Relaxed point defects in Zr6Nb2O17 (C2)

Each is one defect in a periodic cell, named by the atoms that it adds and removes. Nearby atoms may have rearranged, and its site needn't be the most stable one. Unless it was free, the lattice is the bulk crystal's, which may come from another functional.

O in place of one Nb atom (Nb15O137Zr48, charge -3), loosely relaxed in r2SCAN:
200
Lattice="0 10.4991 0 -1.0421 5.2495 9.9058 20.24 2.6248 4.9871" pbc="T T T"
Zr 0.094 0.071 0.119
Zr 0.09 5.313 0.119
O 1.382 1.703 1.213
O 1.361 6.965 1.195
O 3.741 10.021 1.35
O 3.822 4.774 1.395
O 1.315 4.292 1.619
O 1.282 9.539 1.616
O 6.414 4.828 1.695
O 6.294 9.935 1.657
O 3.747 2.24 1.942
O 3.774 7.467 1.921
O 6.302 2.256 2.119
O 6.347 7.363 2.196
Zr -0.139 2.654 2.419
Zr -0.167 7.93 2.421
O 8.892 2.372 2.483
O 8.758 7.498 2.591
Zr 2.446 5.867 2.707
Zr 2.503 11.107 2.751
O 11.389 2.336 2.919
O 11.324 7.619 2.893
Zr 5.062 3.629 2.96
Zr 4.973 8.948 2.959
Nb 7.471 5.991 3.224
O 0.616 6.222 3.529
O 0.617 11.448 3.532
Zr 9.918 3.73 3.612
Zr 9.909 9.134 3.566
O 4.775 10.824 3.706
O 2.915 9.273 3.773
O 3.115 4.211 3.862
O 5.456 5.535 3.862
Zr 12.405 6.033 3.986
O 7.44 11.1 3.995
Zr 12.454 11.288 4.014
O 7.718 4.197 4.098
O 0.617 3.593 4.168
O 0.513 8.805 4.211
O 7.733 9.672 4.184
Zr 15.005 3.863 4.338
Zr 15.011 9.106 4.343
O 10.13 5.689 4.388
O 10.234 10.963 4.423
O 2.999 6.844 4.482
O 2.882 12.201 4.506
Nb 17.568 6.161 4.576
Nb 17.565 11.414 4.569
O 5.454 2.829 4.797
O 5.419 8.161 4.783
O 12.145 4.133 4.904
O 12.184 9.372 4.91
O 7.608 6.711 4.998
Zr -0.453 10.581 5.043
Zr -0.451 5.335 5.05
O 14.295 5.679 5.113
O 14.328 10.928 5.118
Nb 2.157 3.313 5.348
Nb 2.124 8.494 5.332
O 7.709 11.759 5.259
O 9.509 8.324 5.429
O 9.587 3.063 5.496
O 16.726 4.477 5.491
O 16.733 9.722 5.488
Zr 4.724 6.313 5.581
Zr 4.663 11.554 5.551
O 11.949 6.898 5.785
O 12.009 12.141 5.834
Zr 7.277 3.316 5.888
O 19.099 6.247 5.873
O 19.085 11.504 5.866
Zr 7.273 8.581 5.954
O 16.645 7.04 6.101
O 14.285 8.307 6.07
O 16.64 12.297 6.098
O 14.278 13.573 6.065
Zr 9.755 6.43 6.209
O 0.825 6.978 6.158
O 0.809 12.254 6.17
O 3.237 10.033 6.299
Zr 9.788 11.643 6.254
O 19.115 3.651 6.38
O 3.297 4.805 6.373
O 19.115 8.898 6.385
O 0.771 4.332 6.566
O 0.75 9.565 6.568
O 5.858 10.029 6.642
O 5.878 4.768 6.652
Nb 12.263 8.673 6.671
Nb 12.247 13.932 6.673
Zr 14.729 6.442 6.931
O 3.24 7.48 6.881
Zr 14.726 11.709 6.937
O 3.255 12.723 6.875
O 8.348 4.955 6.99
O 5.825 7.361 7.129
O 8.378 10.163 7.065
O 5.824 12.629 7.167
O 10.919 4.864 7.316
Zr 17.284 8.78 7.284
O 10.945 10.099 7.318
Zr 17.287 14.027 7.286
Zr -0.705 7.936 7.38
Zr -0.712 13.183 7.376
O 8.255 7.446 7.526
O 8.267 12.687 7.505
Zr 1.889 11.137 7.641
O 13.361 4.875 7.709
Zr 1.918 5.893 7.676
O 13.375 10.126 7.709
O 10.815 7.595 7.82
Zr 4.47 8.904 7.938
O 10.823 12.851 7.853
Zr 4.494 14.166 7.942
O 15.915 5.082 8.053
O 15.91 10.335 8.052
Nb 6.939 5.966 8.217
O 13.294 7.52 8.188
Nb 6.945 11.227 8.211
O 13.301 12.785 8.203
O 18.371 4.808 8.549
O 0.087 6.224 8.494
O 15.86 7.638 8.493
O 18.355 10.057 8.549
O 0.071 11.462 8.488
O 15.858 12.894 8.493
O 18.348 7.394 8.598
Zr 9.43 9.023 8.599
O 18.34 12.638 8.595
Zr 9.416 14.299 8.58
O 2.581 9.47 8.783
O 4.929 10.781 8.813
O 2.572 14.696 8.773
O 4.958 5.53 8.851
Zr 11.889 6.035 8.964
Zr 11.915 11.286 8.966
O 7.244 14.672 9.039
O 0.119 8.813 9.132
O 7.238 9.455 9.08
O 0.104 14.075 9.119
Zr 14.476 9.108 9.294
Zr 14.471 14.359 9.3
O 9.662 5.668 9.396
O 2.499 6.907 9.423
O 9.697 10.918 9.389
O 2.46 12.143 9.402
Nb 17.04 6.159 9.521
Nb 17.033 11.409 9.53
O 4.922 8.101 9.674
O 4.867 13.343 9.722
O 11.707 9.36 9.832
O 11.696 14.613 9.846
O 7.142 11.969 9.947
O 7.159 6.68 9.953
O 13.809 5.688 10.054
O 13.814 10.937 10.058
Nb 1.677 8.498 10.287
Nb 1.645 13.766 10.281
O 9.183 8.293 10.395
O 16.209 9.717 10.44
O 9.185 13.501 10.383
O 16.208 14.972 10.441
Zr 4.2 11.569 10.549
Zr 4.272 6.312 10.684
O 18.569 6.262 10.814
O 11.513 6.869 10.787
O 18.535 11.508 10.835
O 11.516 12.11 10.804
Zr 6.757 8.555 10.92
Zr 6.739 13.914 10.905
O 13.782 8.321 11.032
O 13.773 13.571 11.039
O 16.129 7.04 11.052
O 16.105 12.293 11.052
Zr 9.256 11.67 11.208
Zr 9.184 6.403 11.282
O 18.593 8.908 11.343
O 18.581 14.156 11.34
Nb 11.733 8.656 11.613
Nb 11.735 13.923 11.626
O 7.964 15.309 11.822
Zr 14.209 6.448 11.878
Zr 14.193 11.697 11.887
O 7.836 10.245 11.956
Zr 16.764 8.774 12.236
Zr 16.76 14.019 12.233
O 10.404 10.089 12.266
O 10.454 15.374 12.291
O 12.841 10.117 12.665
O 12.866 15.364 12.67
O 15.391 10.337 13.006
O 15.396 15.585 13.006
O 12.802 7.534 13.155
O 12.772 12.78 13.159
O 15.354 7.64 13.448
O 17.848 7.381 13.544
O 17.836 10.055 13.506
O 15.345 12.883 13.453
O 17.832 15.304 13.504
O 17.844 12.63 13.551

O in place of one Nb atom (Nb15O137Zr48, charge -5), loosely relaxed in r2SCAN:
200
Lattice="0 10.4991 0 -1.0421 5.2495 9.9058 20.24 2.6248 4.9871" pbc="T T T"
Zr 0.137 0.111 0.177
Zr 0.163 5.28 0.233
O 1.281 1.604 1.249
O 1.351 6.957 1.233
O 3.778 10.028 1.423
O 3.9 4.92 1.715
O 1.293 9.515 1.672
O 1.071 4.355 1.83
O 6.418 4.679 1.774
O 6.353 9.952 1.786
O 3.729 7.516 1.92
O 3.879 2.06 2.1
O 6.399 2.069 2.212
O 6.3 7.258 2.209
Zr -0.104 2.677 2.385
Zr -0.171 7.923 2.424
O 8.813 2.182 2.598
O 8.762 7.458 2.565
Zr 2.355 5.783 2.711
Zr 2.419 11.185 2.68
O 11.343 2.32 2.907
O 11.314 7.563 2.918
Zr 4.931 3.596 2.971
Zr 4.966 8.851 2.999
Nb 7.441 5.935 3.248
Nb 7.446 11.191 3.266
O 0.53 6.275 3.601
O 0.581 11.487 3.594
Zr 9.948 3.766 3.664
Zr 9.923 9.01 3.655
O 3.129 9.466 3.878
O 3.103 4.175 3.984
O 5.549 5.46 3.996
Zr 12.409 6.021 3.983
O 5.502 10.73 3.963
Zr 12.422 11.267 3.977
O 7.809 4.155 4.136
O 7.777 9.402 4.14
O 0.631 8.836 4.181
O 0.627 3.525 4.256
Zr 15.001 3.878 4.312
Zr 14.994 9.114 4.3
O 10.157 5.676 4.413
O 3.02 6.884 4.434
O 10.148 10.921 4.403
Nb 17.577 6.232 4.529
Nb 17.585 11.487 4.532
O 2.969 12.106 4.528
O 5.436 2.81 4.824
O 5.444 8.075 4.806
O 12.101 4.095 4.864
O 12.103 9.351 4.866
O 7.711 6.661 5.019
O 7.71 11.902 5.028
Zr -0.394 5.258 5.079
O 14.246 5.679 5.083
Zr -0.432 10.58 5.081
O 14.258 10.927 5.081
Nb 2.195 8.507 5.315
Nb 2.178 3.217 5.444
O 9.633 3.057 5.518
O 16.649 4.509 5.482
O 9.621 8.305 5.517
O 16.684 9.771 5.466
Zr 4.7 6.246 5.629
Zr 4.668 11.516 5.66
O 11.954 6.86 5.805
O 11.958 12.107 5.799
Zr 7.27 3.291 5.911
O 18.974 6.232 5.89
Zr 7.265 8.536 5.929
O 19.072 11.526 5.858
O 16.554 7.117 6.034
O 14.217 8.321 6.015
O 14.223 13.561 6.013
O 0.882 6.906 6.13
O 16.6 12.341 6.062
Zr 9.772 11.643 6.244
O 0.857 12.155 6.24
Zr 9.75 6.393 6.253
O 19.057 3.673 6.353
O 3.304 4.816 6.45
O 19.086 8.942 6.376
O 3.209 10.013 6.407
O 0.793 4.256 6.63
Nb 12.237 8.654 6.639
O 0.728 9.463 6.563
Nb 12.239 13.904 6.644
O 5.887 4.687 6.726
O 5.858 9.943 6.732
O 3.273 7.522 6.841
Zr 14.735 6.461 6.886
Zr 14.732 11.707 6.882
O 3.306 12.739 6.916
O 8.352 4.929 7.043
O 8.374 10.167 7.006
O 5.847 7.251 7.149
Zr -0.674 7.837 7.233
Zr 17.275 8.822 7.236
O 5.869 12.538 7.171
O 10.919 4.84 7.306
O 10.928 10.091 7.309
Zr 17.274 14.091 7.256
Zr -0.643 13.177 7.375
O 8.272 7.446 7.544
O 8.305 12.715 7.523
O 13.361 4.851 7.678
Zr 1.942 5.928 7.743
O 13.359 10.099 7.685
O 10.831 7.572 7.841
O 10.842 12.827 7.846
Zr 1.73 10.867 7.879
O 15.891 5.127 8.045
Zr 4.462 8.894 8.022
O 15.881 10.367 8.035
Zr 4.491 14.117 7.987
O 13.305 7.512 8.158
O 13.306 12.756 8.155
Nb 6.967 5.926 8.261
Nb 7.052 11.198 8.257
O 15.859 7.673 8.449
O 15.846 12.928 8.447
O 18.335 4.877 8.516
O 0.086 6.261 8.5
O 18.305 10.151 8.48
O -0.079 11.556 8.524
O 18.34 7.461 8.621
Zr 9.472 9.01 8.626
O 18.331 12.715 8.611
Zr 9.468 14.264 8.625
O 5.106 5.44 8.945
Zr 11.924 6.024 8.931
Zr 11.93 11.267 8.932
O 2.629 14.717 8.856
O -0.375 8.888 8.982
O 3.146 9.937 9.037
O 5.312 10.766 8.994
O 7.419 9.419 9.132
O 1.005 9.322 9.184
O 0.1 14.129 9.152
O 7.354 14.636 9.151
O 2.751 6.888 9.261
Zr 14.492 9.106 9.268
O 9.683 10.944 9.343
Zr 14.479 14.365 9.277
O 9.688 5.682 9.355
O 2.381 12.221 9.403
Nb 17.064 6.199 9.492
Nb 17.023 11.466 9.483
O 5.097 8.073 9.748
O 11.619 9.342 9.802
O 4.921 13.288 9.767
O 11.668 14.601 9.78
O 13.776 5.688 10.028
O 7.299 6.664 10.002
O 13.779 10.921 10.028
O 7.365 11.996 9.999
Nb 1.643 13.796 10.33
O 16.182 9.751 10.416
O 16.163 15 10.426
O 9.222 8.314 10.514
Zr 4.009 11.375 10.46
O 9.36 13.597 10.529
Zr 4.086 6.36 10.571
O 18.546 6.241 10.818
O 11.483 6.838 10.774
O 18.529 11.504 10.778
O 11.502 12.064 10.788
Zr 6.798 8.556 10.902
Zr 6.678 13.788 10.898
O 16.087 7.076 11.018
O 13.716 8.323 10.979
O 16.082 12.329 11.014
O 13.701 13.565 10.971
Zr 9.247 6.379 11.206
Zr 9.252 11.657 11.198
O 18.564 8.86 11.287
O 18.564 14.145 11.332
Nb 11.692 8.649 11.595
Nb 11.662 13.893 11.569
Zr 14.184 6.458 11.848
Zr 14.163 11.716 11.855
O 7.842 10.191 11.985
O 7.808 15.415 11.977
Zr 16.726 8.825 12.206
Zr 16.735 14.089 12.222
O 10.384 10.093 12.268
O 10.381 15.348 12.281
O 12.808 10.102 12.636
O 12.806 15.346 12.624
O 15.329 10.364 12.988
O 15.332 15.624 13
O 12.764 7.52 13.115
O 12.729 12.779 13.113
O 17.774 10.226 13.341
O 15.314 7.674 13.39
O 15.26 12.929 13.351
O 17.769 15.5 13.37
O 17.788 7.571 13.627
O 17.677 12.876 13.722

O in place of one Nb atom (Nb15O137Zr48, charge -2, atomic moments summing to 0.9 μB), loosely relaxed in r2SCAN:
200
Lattice="0 10.4991 0 -1.0421 5.2495 9.9058 20.24 2.6248 4.9871" pbc="T T T"
Zr 0.085 0.086 0.103
Zr 0.088 5.326 0.107
O 1.375 1.737 1.216
O 1.365 6.998 1.205
O 3.83 4.79 1.404
O 3.758 10.051 1.375
O 1.318 4.321 1.607
O 1.287 9.57 1.605
O 6.308 9.94 1.646
O 6.421 4.837 1.698
O 3.78 7.491 1.921
O 3.755 2.251 1.951
O 6.307 2.263 2.128
O 6.356 7.376 2.198
Zr -0.156 2.678 2.423
Zr -0.171 7.943 2.424
O 8.884 2.345 2.5
O 8.768 7.499 2.604
Zr 2.451 5.889 2.702
Zr 2.476 11.139 2.735
O 11.379 2.327 2.922
O 11.336 7.602 2.891
Zr 5.066 3.643 2.975
Zr 4.986 8.966 2.97
Nb 7.471 5.995 3.228
O 0.623 6.233 3.529
O 0.608 11.466 3.527
Zr 9.911 3.728 3.61
Zr 9.96 9.099 3.557
O 2.955 9.347 3.799
O 4.928 10.823 3.788
O 3.114 4.229 3.867
O 5.451 5.551 3.862
Zr 12.406 6.012 3.991
O 7.424 11.076 3.952
Zr 12.45 11.276 4.022
O 7.703 4.197 4.093
O 7.665 9.719 4.135
O 0.62 3.598 4.165
O 0.542 8.819 4.201
Zr 15.01 3.843 4.337
Zr 15.013 9.089 4.34
O 10.116 5.674 4.402
O 10.205 10.935 4.444
O 3.011 6.883 4.475
O 2.902 12.202 4.499
Nb 17.572 6.147 4.569
Nb 17.568 11.397 4.566
O 5.449 2.861 4.818
O 5.452 8.167 4.788
O 12.104 4.114 4.917
O 12.153 9.359 4.914
Zr -0.45 5.348 5.039
O 7.599 6.699 5.009
Zr -0.458 10.594 5.037
O 14.273 5.653 5.119
O 14.31 10.906 5.123
O 7.661 11.736 5.092
Nb 2.161 3.327 5.35
Nb 2.135 8.523 5.341
O 9.457 8.331 5.399
O 9.501 2.997 5.457
O 16.717 4.47 5.488
O 16.726 9.713 5.486
Zr 4.729 6.331 5.582
Zr 4.649 11.575 5.593
O 11.928 6.895 5.776
O 11.992 12.131 5.837
Zr 7.268 3.362 5.906
O 19.093 6.256 5.863
O 19.082 11.51 5.857
Zr 7.271 8.563 5.983
O 16.632 7.034 6.086
O 14.273 8.29 6.06
O 16.627 12.289 6.086
O 14.267 13.557 6.058
Zr 9.753 6.432 6.209
O 0.834 7.007 6.166
O 0.814 12.278 6.175
O 3.248 10.054 6.326
Zr 9.824 11.631 6.292
O 19.112 3.658 6.38
O 3.306 4.825 6.375
O 19.119 8.904 6.385
O 0.779 4.357 6.555
O 0.756 9.591 6.558
O 5.877 10.041 6.644
O 5.891 4.786 6.663
Nb 12.269 8.66 6.678
Nb 12.256 13.929 6.685
Zr 14.73 6.427 6.925
O 3.253 7.503 6.88
Zr 14.725 11.693 6.935
O 3.246 12.755 6.889
O 8.358 4.953 6.989
O 8.385 10.173 7.042
O 5.837 7.373 7.139
O 5.844 12.632 7.15
O 10.916 4.859 7.313
Zr 17.292 8.766 7.277
O 10.956 10.094 7.329
Zr 17.289 14.011 7.278
Zr -0.706 7.949 7.384
Zr -0.718 13.2 7.381
O 8.259 7.447 7.536
O 8.267 12.675 7.478
Zr 1.888 11.158 7.648
O 13.361 4.858 7.716
Zr 1.926 5.913 7.673
O 13.38 10.103 7.719
O 10.811 7.594 7.817
Zr 4.479 8.919 7.949
O 10.826 12.851 7.852
O 15.916 5.068 8.049
O 15.918 10.322 8.047
Zr 4.496 14.179 7.951
Nb 6.944 5.968 8.235
O 13.294 7.497 8.186
Nb 6.952 11.229 8.232
O 13.305 12.764 8.207
O 0.094 6.235 8.491
O 15.867 7.624 8.485
O 0.07 11.478 8.487
O 15.864 12.88 8.489
O 18.37 4.782 8.56
O 18.364 7.363 8.575
Zr 9.432 9.023 8.611
O 18.365 10.028 8.562
O 18.354 12.609 8.576
Zr 9.419 14.299 8.591
O 4.963 5.545 8.847
O 2.59 9.488 8.794
O 4.936 10.8 8.812
O 2.585 14.719 8.787
Zr 11.885 6.025 8.963
Zr 11.923 11.271 8.973
O 7.247 14.665 9.036
O 0.126 8.827 9.127
O 7.237 9.454 9.071
O 0.113 14.087 9.116
Zr 14.488 9.087 9.294
Zr 14.48 14.345 9.299
O 9.64 5.668 9.392
O 2.505 6.924 9.425
O 9.674 10.927 9.375
O 2.465 12.159 9.408
Nb 17.046 6.146 9.517
Nb 17.039 11.396 9.525
O 4.928 8.117 9.687
O 4.88 13.354 9.721
O 11.653 9.354 9.843
O 11.661 14.606 9.847
O 7.14 6.671 9.972
O 7.144 11.971 9.96
O 13.787 5.667 10.06
O 13.797 10.91 10.065
Nb 1.681 8.518 10.293
Nb 1.651 13.789 10.291
O 9.132 8.29 10.402
O 16.204 9.706 10.437
O 9.167 13.499 10.391
O 16.198 14.965 10.44
Zr 4.203 11.58 10.555
Zr 4.277 6.323 10.68
O 18.565 6.27 10.807
O 11.485 6.868 10.774
O 18.54 11.514 10.825
O 11.503 12.103 10.795
Zr 6.76 8.56 10.923
Zr 6.751 13.913 10.908
O 16.113 7.035 11.037
O 13.761 8.303 11.018
O 16.095 12.284 11.04
O 13.761 13.554 11.028
Zr 9.258 11.66 11.204
Zr 9.193 6.397 11.283
O 18.597 8.913 11.342
O 18.581 14.164 11.338
Nb 11.729 8.646 11.62
Nb 11.744 13.912 11.621
O 7.984 15.303 11.849
Zr 14.207 6.434 11.875
Zr 14.192 11.682 11.887
O 7.843 10.238 11.963
Zr 16.771 8.759 12.228
Zr 16.765 14.006 12.228
O 10.404 10.086 12.273
O 10.465 15.37 12.294
O 12.84 10.094 12.673
O 12.864 15.345 12.675
O 15.394 10.322 13.002
O 15.398 15.572 13.002
O 12.798 7.511 13.153
O 12.774 12.757 13.158
O 15.359 7.627 13.442
O 15.349 12.87 13.446
O 17.86 7.35 13.521
O 17.842 10.027 13.518
O 17.856 12.6 13.53
O 17.834 15.277 13.515

O in place of one Nb atom (Nb15O137Zr48, charge -4, atomic moments summing to 0.8 μB), loosely relaxed in r2SCAN:
200
Lattice="0 10.4991 0 -1.0421 5.2495 9.9058 20.24 2.6248 4.9871" pbc="T T T"
Zr 0.119 0.109 0.17
Zr 0.107 5.335 0.254
O 1.32 6.99 1.238
O 1.269 1.623 1.253
O 3.78 10.033 1.426
O 3.882 4.921 1.68
O 1.285 9.536 1.665
O 1.043 4.394 1.812
O 6.412 4.692 1.752
O 6.362 9.958 1.772
O 3.717 7.517 1.922
O 3.878 2.067 2.098
O 6.396 2.082 2.203
O 6.299 7.266 2.193
Zr -0.115 2.682 2.387
Zr -0.191 7.953 2.452
O 8.811 2.182 2.585
O 8.764 7.457 2.56
Zr 2.354 5.804 2.697
Zr 2.417 11.194 2.677
O 11.343 2.323 2.906
O 11.32 7.568 2.916
Zr 4.927 3.611 2.951
Zr 4.972 8.855 2.99
Nb 7.439 5.942 3.237
Nb 7.449 11.197 3.247
O 0.524 6.292 3.6
Zr 9.923 9.014 3.646
O 0.577 11.492 3.593
Zr 9.944 3.77 3.651
O 3.116 9.459 3.864
O 5.494 10.734 3.94
O 3.095 4.195 3.962
O 5.538 5.471 3.976
Zr 12.41 6.021 3.987
Zr 12.42 11.265 3.98
O 7.804 4.162 4.121
O 7.776 9.41 4.127
O 0.63 3.543 4.242
O 0.62 8.848 4.21
Zr 14.992 3.871 4.319
Zr 14.995 9.11 4.313
O 10.166 5.673 4.416
O 3.014 6.888 4.443
O 10.153 10.92 4.405
Nb 17.565 6.208 4.543
O 2.973 12.122 4.529
Nb 17.579 11.466 4.551
O 5.422 2.832 4.819
O 5.44 8.084 4.802
O 12.118 4.098 4.873
O 12.112 9.353 4.875
O 7.703 6.662 5.005
O 7.686 11.909 5.011
Zr -0.398 5.259 5.073
O 14.258 5.677 5.09
Zr -0.432 10.585 5.083
O 14.264 10.922 5.086
Nb 2.206 8.51 5.324
Nb 2.179 3.234 5.421
O 9.628 3.054 5.501
O 16.665 4.505 5.481
O 9.618 8.301 5.502
O 16.68 9.759 5.483
Zr 4.709 6.252 5.62
Zr 4.703 11.533 5.632
O 11.962 6.862 5.807
O 11.966 12.11 5.802
Zr 7.278 3.302 5.9
O 18.975 6.255 5.897
Zr 7.28 8.54 5.915
O 19.068 11.535 5.869
O 16.563 7.102 6.048
O 14.227 8.318 6.028
O 14.236 13.56 6.027
O 0.87 6.916 6.136
O 16.603 12.329 6.072
Zr 9.78 11.646 6.242
O 0.842 12.189 6.211
Zr 9.759 6.394 6.252
O 19.051 3.677 6.352
O 3.308 4.794 6.439
O 19.064 8.961 6.391
O 3.245 10.024 6.363
O 0.791 4.262 6.619
Nb 12.24 8.656 6.645
O 0.758 9.484 6.615
O 5.892 4.702 6.713
O 5.88 9.965 6.709
Nb 12.242 13.907 6.651
Zr 14.724 6.456 6.898
O 3.272 7.521 6.855
Zr 14.72 11.703 6.89
O 8.358 4.931 7.034
O 8.385 10.172 6.999
O 3.264 12.696 6.951
O 5.852 7.268 7.138
Zr -0.698 7.832 7.213
O 5.866 12.558 7.161
O 10.923 4.84 7.309
Zr 17.25 8.814 7.263
O 10.932 10.092 7.311
Zr 17.272 14.079 7.268
Zr -0.668 13.174 7.389
O 8.277 7.444 7.535
O 8.305 12.716 7.511
O 13.36 4.853 7.687
Zr 1.94 5.92 7.735
O 13.356 10.101 7.694
O 10.83 7.573 7.841
Zr 1.84 11.02 7.767
O 10.839 12.83 7.847
Zr 4.486 8.922 7.997
O 15.872 10.358 8.045
Zr 4.496 14.125 7.986
O 15.89 5.115 8.05
Nb 6.965 5.935 8.244
O 13.299 7.512 8.168
Nb 7.055 11.207 8.243
O 13.303 12.758 8.165
O 18.336 4.862 8.526
O 0.077 6.254 8.493
O 15.849 7.663 8.464
O 18.295 10.137 8.504
O -0.009 11.49 8.508
O 15.845 12.914 8.461
O 18.334 7.445 8.626
Zr 9.467 9.012 8.62
O 18.337 12.697 8.615
Zr 9.458 14.265 8.619
O 5.076 5.451 8.918
Zr 11.919 6.022 8.938
Zr 11.922 11.267 8.938
O 2.622 14.713 8.852
O 3.115 9.949 8.967
O 5.295 10.773 8.966
O -0.274 8.765 9.13
O 7.405 9.422 9.113
O 0.091 14.115 9.15
O 7.334 14.644 9.13
O 2.688 6.88 9.286
Zr 14.476 9.102 9.281
O 0.944 9.281 9.251
O 9.684 10.94 9.348
Zr 14.473 14.363 9.285
O 9.689 5.678 9.36
O 2.377 12.224 9.418
Nb 17.058 6.184 9.503
Nb 17.01 11.455 9.487
O 5.071 8.084 9.735
O 11.628 9.345 9.816
O 4.913 13.292 9.762
O 11.675 14.602 9.8
O 13.78 5.685 10.039
O 7.279 6.667 9.986
O 13.776 10.921 10.04
O 7.349 11.991 9.985
Nb 1.639 13.809 10.339
O 16.178 9.744 10.426
O 16.172 14.986 10.435
O 9.203 8.309 10.5
Zr 4.019 11.376 10.45
O 9.323 13.594 10.514
Zr 4.081 6.369 10.554
O 18.546 6.239 10.83
O 11.482 6.845 10.776
O 18.529 11.516 10.79
O 11.499 12.077 10.787
Zr 6.796 8.557 10.886
Zr 6.69 13.791 10.887
O 16.091 7.065 11.028
O 13.724 8.316 10.995
O 16.086 12.317 11.027
O 13.718 13.561 10.988
Zr 9.253 6.383 11.204
Zr 9.254 11.662 11.197
O 18.563 8.872 11.28
O 18.57 14.153 11.34
Nb 11.699 8.65 11.603
Nb 11.679 13.895 11.581
Zr 14.188 6.45 11.86
Zr 14.17 11.708 11.861
O 7.842 10.193 11.975
O 7.816 15.42 11.966
Zr 16.724 8.806 12.216
Zr 16.747 14.065 12.23
O 10.39 10.094 12.266
O 10.39 15.346 12.277
O 12.815 10.102 12.644
O 12.817 15.346 12.635
O 15.344 10.352 12.993
O 15.355 15.611 13.005
O 12.765 7.517 13.125
O 12.745 12.775 13.123
O 15.317 7.665 13.409
O 17.8 10.158 13.382
O 15.296 12.913 13.39
O 17.796 15.415 13.442
O 17.801 7.5 13.595
O 17.762 12.765 13.649
